Crystal record: Nb3Ru4Cu (I4/mmm)

The starting structure is a guess, made by putting other elements into another crystal's structure, and relaxing or resizing it with learned potentials.

How was it computed?
r2SCAN: meta-GGA DFT (our DFT code), gave the structure
HSE06: hybrid DFT (our DFT code), at the r2SCAN geometry
PBEsol: plane-wave DFT (our DFT code), relaxed for itself
PET-MAD-S 1.6: machine-learned potential, relaxed for itself

Computing times, on virtual CPUs of a shared AMD EPYC server
Method | k-points | One run
r2SCAN (our DFT code) | 8×8×8 | 64 s on 1 CPU
r2SCAN (VASP) | 8×8×8 | not given
PBEsol (our DFT code) | 8×8×8 | 48 s on 1 CPU
r2SCAN+rVV10+SOC (our DFT code) | 8×8×8 | 72 s on 2 CPUs
HSE06 (our DFT code) | 8×8×8 | 52 s on 8 CPUs
HISS (our DFT code) | 8×8×8 | 50 s on 8 CPUs
PET-MAD-S 1.6 | n/a | under 1 s on 1 CPU
One run is the wall time to compute the 8-atom cell from scratch, at fixed geometry with those k-points, plus any analysis of its bands, orbitals and charges, which differs between methods.

HSE06 tends to make a metal's bands too wide and its moments too large, so a GGA is often nearer to measurement. The density of states is a broadened average over interpolated bands, and can be 20% or more from the value at the Fermi level itself.

What does the calculation predict?
Property | r2SCAN | HSE06 | PBEsol | PET-MAD-S 1.6
Formation energy (eV/atom) | −0.281 | n/a | −0.205 | −0.271
Volume per atom (Å³) | 15.03 | n/a | 14.75 | 15.15
Bulk modulus (GPa) | n/a | n/a | 252 | 198
Density of states at E_F (states/eV per atom) | 0.29 | 0.19 | 0.34 | n/a
Shear modulus (GPa) | n/a | n/a | 100 | 87
Debye temperature from elasticity (K) | n/a | n/a | 421 | 392

It has no band gap in r2SCAN, and the states at the Fermi level are mainly Nb d and Ru d. It has none in HSE06 or HISS either.

What is known of its stability?
At 0 K, PBEsol finds no imaginary vibration at the zone centre.

Where are the atoms?
The crystal is tetragonal (I4/mmm). Its primitive cell in extended XYZ format, in Å:
8
Lattice="0 -4.4231 0 -4.4231 0 0 2.2115 -2.2115 -6.147" pbc="T T T"
Cu -2.212 -2.212 0
Nb 0 0 0
Nb -2.212 -2.212 -2.953
Nb 0 -4.423 -3.194
Ru -2.212 -4.423 -4.592
Ru 0 -2.212 -1.555
Ru 0 -2.212 -4.592
Ru -2.212 -4.423 -1.555